Relaxed structures: Pm-3m Ti3AlC(100) on Pmmn Cu3Sn(001)

4 cells of Ti3AlC(100) on 3 of Cu3Sn(001), with [010] along [100]; the film is strained by +2.9% and −1.6% in the plane and −0.1% along its normal. The learned potential PET-MAD placed the film on the substrate, for up to three pairs of terminations. DFT then relaxed up to 6 Å on each side of the interface, with the rest of the substrate held and the rest of the film rigid, and the same atoms of each slab alone.

The interface (12 Al, 12 C, 54 Cu, 18 Sn and 36 Ti atoms), relaxed in r2SCAN+rVV10:
132
Lattice="4.282 0 0 0 16.3784 0 0 0 38.4" pbc="T T F"
Sn 2.14 0.001 6.654
Sn 2.14 5.46 6.654
Sn 2.14 10.92 6.654
Cu 2.141 2.728 7.058
Cu 2.141 8.188 7.058
Cu 2.141 13.647 7.058
Cu 0.002 1.388 7.578
Cu 0 4.071 7.58
Cu 0.002 6.847 7.578
Cu 0 9.53 7.58
Cu 0.002 12.307 7.578
Cu 0 14.99 7.58
Cu 2.141 1.312 9.102
Cu 2.141 4.147 9.101
Cu 2.141 6.771 9.102
Cu 2.141 9.606 9.101
Cu 2.141 12.231 9.102
Cu 2.141 15.066 9.101
Cu 4.281 0.001 9.723
Cu 4.281 5.46 9.723
Cu 4.281 10.92 9.723
Sn 0.002 2.73 9.956
Sn 0.002 8.189 9.956
Sn 0.002 13.649 9.956
Sn 2.141 0 11.46
Sn 2.141 5.46 11.46
Sn 2.141 10.919 11.46
Cu 2.141 2.73 11.645
Cu 2.141 8.189 11.645
Cu 2.141 13.649 11.645
Cu 0 1.378 12.338
Cu 0 4.081 12.338
Cu 0 6.838 12.338
Cu 0 9.541 12.338
Cu 0 12.297 12.338
Cu 0 15 12.338
Cu 2.141 1.351 13.824
Cu 2.141 4.108 13.824
Cu 2.141 6.811 13.824
Cu 2.141 9.568 13.824
Cu 2.141 12.27 13.824
Cu 2.141 15.027 13.824
Cu 0 0.013 14.492
Cu 0 5.445 14.492
Cu 4.282 10.919 14.493
Sn 0 2.728 14.747
Sn 0 8.182 14.669
Sn 0 13.655 14.671
Sn 2.14 5.476 16.219
Sn 2.14 10.916 16.188
Sn 2.14 16.355 16.218
Cu 2.14 8.183 16.361
Cu 2.14 13.649 16.37
Cu 2.14 2.726 16.561
Cu 4.281 6.813 16.987
Cu 4.28 9.557 16.991
Cu 4.28 12.273 16.99
Cu 4.281 15.02 16.991
Cu 4.28 1.339 17.084
Cu 4.28 4.113 17.084
Cu 2.137 1.089 18.627
Cu 2.137 4.361 18.626
Cu 2.137 9.636 18.56
Cu 2.137 12.187 18.563
Sn 4.277 8.209 19.214
Sn 4.277 13.617 19.215
Sn 4.277 2.725 19.336
Cu 4.277 5.455 19.285
Cu 4.278 10.912 19.267
Cu 4.277 16.374 19.288
Cu 2.135 6.685 20.066
Cu 2.135 15.14 20.063
Ti 2.135 9.11 21.281
Ti 2.135 12.717 21.282
Ti 2.135 1.004 21.356
Ti 2.135 4.44 21.355
Al 4.276 6.667 21.487
Al 4.276 15.156 21.488
Al 4.276 10.913 21.686
Al 4.276 2.722 21.951
Ti 2.135 6.813 23.295
Ti 2.135 15.011 23.297
C 2.134 0.67 23.422
C 2.134 4.775 23.421
C 2.135 8.853 23.374
C 2.135 12.971 23.375
Ti 4.276 8.807 23.455
Ti 2.135 10.912 23.521
Ti 4.276 13.017 23.456
Ti 4.275 0.61 23.564
Ti 4.275 4.835 23.563
Ti 2.135 2.723 23.668
Ti 2.135 0.561 25.518
Ti 2.135 4.884 25.518
Al 4.275 6.837 25.539
Ti 2.135 8.788 25.488
Al 4.276 10.912 25.504
Ti 2.135 13.034 25.488
Al 4.275 14.986 25.539
Al 4.276 2.722 25.558
C 2.133 0.676 27.586
Ti 4.273 0.674 27.576
Ti 2.137 2.723 27.574
C 2.133 4.771 27.586
Ti 4.273 4.769 27.576
Ti 2.137 6.818 27.574
C 2.133 8.865 27.586
Ti 4.273 8.864 27.576
Ti 2.137 10.913 27.574
C 2.133 12.96 27.586
Ti 4.273 12.958 27.576
Ti 2.137 15.007 27.574
Ti 2.133 0.677 29.636
Ti 2.133 4.772 29.636
Ti 2.133 8.867 29.636
Ti 2.133 12.961 29.636
Al 4.275 2.726 29.665
Al 4.275 6.821 29.665
Al 4.275 10.915 29.665
Al 4.275 15.01 29.665
Ti 2.134 2.723 31.548
Ti 2.134 6.818 31.548
Ti 2.134 10.912 31.548
Ti 2.134 15.007 31.548
Ti 4.276 0.677 31.564
Ti 4.276 4.772 31.564
Ti 4.276 8.867 31.564
Ti 4.276 12.961 31.564
C 2.136 0.677 31.841
C 2.136 4.771 31.841
C 2.136 8.866 31.841
C 2.136 12.96 31.841

The strained slab of Pm-3m Ti3AlC(100) alone (12 Al, 12 C and 36 Ti atoms), relaxed in r2SCAN+rVV10:
60
Lattice="4.282 0 0 0 16.3784 0 0 0 24" pbc="T T F"
Ti 2.131 0.674 6.755
Ti 2.131 4.767 6.755
Ti 2.131 8.862 6.755
Ti 2.131 12.957 6.755
Al 4.272 2.72 6.867
Al 4.272 6.815 6.867
Al 4.272 10.909 6.866
Al 4.272 15.004 6.866
C 2.13 0.673 8.79
Ti 4.271 0.673 8.812
Ti 2.131 2.72 8.791
C 2.13 4.768 8.79
Ti 4.271 4.768 8.812
Ti 2.131 6.815 8.791
C 2.13 8.862 8.79
Ti 4.271 8.862 8.812
Ti 2.131 10.909 8.79
C 2.13 12.957 8.79
Ti 4.271 12.957 8.811
Ti 2.131 15.004 8.79
Ti 2.131 0.672 10.858
Al 4.271 2.72 10.877
Ti 2.131 4.768 10.858
Al 4.271 6.815 10.877
Ti 2.131 8.862 10.858
Al 4.271 10.909 10.877
Ti 2.131 12.957 10.858
Al 4.271 15.004 10.877
C 2.129 0.674 12.944
Ti 4.269 0.672 12.934
Ti 2.133 2.721 12.932
C 2.129 4.768 12.944
Ti 4.269 4.767 12.934
Ti 2.133 6.816 12.932
C 2.129 8.863 12.944
Ti 4.269 8.861 12.934
Ti 2.133 10.91 12.932
C 2.129 12.957 12.944
Ti 4.269 12.956 12.934
Ti 2.133 15.005 12.932
Ti 2.129 0.675 14.994
Al 4.271 2.724 15.023
Ti 2.129 4.77 14.994
Al 4.271 6.818 15.023
Ti 2.129 8.864 14.994
Al 4.271 10.913 15.023
Ti 2.129 12.959 14.994
Al 4.271 15.008 15.023
Ti 4.272 0.675 16.922
Ti 2.129 2.721 16.906
Ti 4.272 4.77 16.922
Ti 2.129 6.815 16.906
Ti 4.272 8.864 16.922
Ti 2.129 10.91 16.906
Ti 4.272 12.959 16.922
Ti 2.129 15.005 16.906
C 2.132 0.674 17.199
C 2.132 4.769 17.199
C 2.132 8.864 17.199
C 2.132 12.958 17.199

The interface (12 Al, 12 C, 54 Cu, 18 Sn and 36 Ti atoms), relaxed in r2SCAN+rVV10:
132
Lattice="4.282 0 0 0 16.3784 0 0 0 38.4" pbc="T T F"
Sn 2.14 0.001 6.629
Sn 2.14 5.46 6.629
Sn 2.14 10.92 6.629
Cu 2.141 2.728 7.032
Cu 2.141 8.188 7.032
Cu 2.141 13.647 7.032
Cu 0.002 1.388 7.553
Cu 0 4.071 7.555
Cu 0.002 6.847 7.553
Cu 0 9.53 7.555
Cu 0.002 12.307 7.553
Cu 0 14.99 7.555
Cu 2.141 1.312 9.076
Cu 2.141 4.147 9.076
Cu 2.141 6.771 9.076
Cu 2.141 9.606 9.076
Cu 2.141 12.231 9.076
Cu 2.141 15.066 9.076
Cu 4.281 0.001 9.697
Cu 4.281 5.46 9.697
Cu 4.281 10.92 9.697
Sn 0.002 2.73 9.931
Sn 0.002 8.189 9.931
Sn 0.002 13.649 9.931
Sn 2.141 0 11.435
Sn 2.141 5.46 11.435
Sn 2.141 10.919 11.435
Cu 2.141 2.73 11.62
Cu 2.141 8.189 11.62
Cu 2.141 13.649 11.62
Cu 0 1.378 12.313
Cu 0 4.081 12.313
Cu 0 6.838 12.313
Cu 0 9.541 12.313
Cu 0 12.297 12.313
Cu 0 15 12.313
Cu 2.141 1.351 13.799
Cu 2.141 4.108 13.799
Cu 2.141 6.811 13.799
Cu 2.141 9.568 13.799
Cu 2.141 12.27 13.799
Cu 2.141 15.027 13.799
Cu 0 0.025 14.447
Cu 0.002 5.44 14.457
Cu 0.001 10.891 14.49
Sn 0.001 13.663 14.637
Sn 0.001 2.729 14.716
Sn 0 8.139 14.717
Sn 2.147 5.706 16.172
Sn 2.14 16.272 16.158
Sn 2.146 10.719 16.251
Cu 2.143 13.6 16.262
Cu 2.146 2.678 16.532
Cu 0.009 12.286 16.839
Cu 0.011 4.26 16.894
Cu 0.004 1.172 16.991
Cu 0.006 9.38 16.968
Cu 4.275 14.985 17.168
Cu 0.004 6.84 17.286
Cu 2.15 8.259 17.71
Cu 2.163 4.362 18.407
Cu 2.167 12.244 18.38
Cu 2.163 0.924 18.579
Cu 0.03 10.899 18.884
Sn 0.024 2.746 19.004
Sn 0.029 13.408 19.25
Cu 0.024 5.271 19.346
Sn 0.025 8.317 19.511
Cu 2.167 6.613 19.648
Cu 2.172 14.985 19.588
Cu 0.025 0.149 19.672
Cu 2.171 10.029 19.691
Ti 2.168 4.316 21.123
Ti 2.169 12.545 21.184
Ti 2.168 0.32 21.521
C 2.169 2.345 21.62
C 2.17 6.328 21.599
Ti 0.03 10.406 21.569
C 2.171 10.515 21.583
C 2.17 14.596 21.596
Ti 0.029 14.736 21.607
Ti 0.028 2.229 21.664
Ti 0.029 6.424 21.665
Ti 2.171 8.406 21.885
Al 0.03 12.558 23.627
Al 0.029 0.265 23.691
Ti 2.171 2.417 23.687
Al 0.03 4.324 23.679
Ti 2.171 6.199 23.671
Al 0.03 8.444 23.716
Ti 2.171 10.656 23.651
Ti 2.171 14.487 23.655
Ti 2.171 8.44 25.624
Ti 2.171 0.247 25.71
Ti 0.03 2.314 25.748
C 2.171 2.288 25.735
Ti 0.03 6.351 25.739
C 2.171 6.394 25.728
Ti 0.03 10.526 25.738
C 2.171 10.485 25.718
Ti 0.03 14.561 25.727
C 2.171 14.585 25.722
Ti 2.172 4.34 25.83
Ti 2.172 12.537 25.805
Al 0.029 0.249 27.802
Ti 2.172 2.295 27.809
Al 0.029 4.344 27.802
Ti 2.172 6.39 27.809
Al 0.029 8.438 27.802
Ti 2.172 10.484 27.809
Al 0.029 12.533 27.802
Ti 2.172 14.579 27.809
Ti 2.173 0.246 29.878
Ti 0.029 2.293 29.854
C 2.171 2.293 29.881
Ti 2.173 4.34 29.878
Ti 0.029 6.388 29.854
C 2.171 6.388 29.881
Ti 2.173 8.435 29.878
Ti 0.029 10.483 29.854
C 2.171 10.482 29.881
Ti 2.173 12.53 29.878
Ti 0.029 14.577 29.854
C 2.171 14.577 29.881
Al 0.033 0.248 31.798
Al 0.033 4.343 31.798
Al 0.033 8.438 31.798
Al 0.033 12.532 31.798
Ti 2.169 2.295 31.886
Ti 2.169 6.39 31.886
Ti 2.169 10.485 31.886
Ti 2.169 14.579 31.886

The strained slab of Pm-3m Ti3AlC(100) alone (12 Al, 12 C and 36 Ti atoms), relaxed in r2SCAN+rVV10:
60
Lattice="4.282 0 0 0 16.3784 0 0 0 24" pbc="T T F"
C 2.176 2.259 6.737
C 2.176 6.353 6.737
C 2.176 10.448 6.737
C 2.176 14.543 6.737
Ti 0.035 2.259 7.027
Ti 0.035 6.354 7.027
Ti 0.035 10.448 7.027
Ti 0.035 14.543 7.027
Ti 2.176 0.211 7.051
Ti 2.176 4.306 7.051
Ti 2.176 8.401 7.051
Ti 2.176 12.495 7.051
Al 0.035 0.212 8.958
Ti 2.176 2.259 8.963
Al 0.035 4.306 8.958
Ti 2.176 6.354 8.963
Al 0.035 8.401 8.958
Ti 2.176 10.448 8.963
Al 0.035 12.495 8.958
Ti 2.176 14.543 8.963
Ti 2.176 0.212 11.042
C 2.175 2.259 11.038
Ti 2.176 4.306 11.042
C 2.175 6.354 11.038
Ti 2.176 8.401 11.042
C 2.175 10.448 11.038
Ti 2.176 12.495 11.042
C 2.175 14.543 11.038
Ti 0.035 2.259 11.054
Ti 0.035 6.354 11.054
Ti 0.035 10.448 11.054
Ti 0.035 14.543 11.054
Al 0.034 0.212 13.113
Ti 2.177 2.258 13.121
Al 0.034 4.307 13.113
Ti 2.177 6.353 13.121
Al 0.034 8.402 13.113
Ti 2.177 10.447 13.121
Al 0.034 12.496 13.113
Ti 2.177 14.542 13.121
Ti 2.178 0.209 15.189
Ti 0.034 2.257 15.165
C 2.176 2.256 15.192
Ti 2.178 4.303 15.189
Ti 0.034 6.351 15.165
C 2.176 6.351 15.192
Ti 2.178 8.398 15.189
Ti 0.034 10.446 15.165
C 2.176 10.445 15.192
Ti 2.178 12.493 15.189
Ti 0.034 14.54 15.165
C 2.176 14.54 15.192
Al 0.038 0.212 17.11
Al 0.038 4.306 17.11
Al 0.038 8.401 17.11
Al 0.038 12.495 17.11
Ti 2.174 2.259 17.197
Ti 2.174 6.353 17.197
Ti 2.174 10.448 17.197
Ti 2.174 14.542 17.197
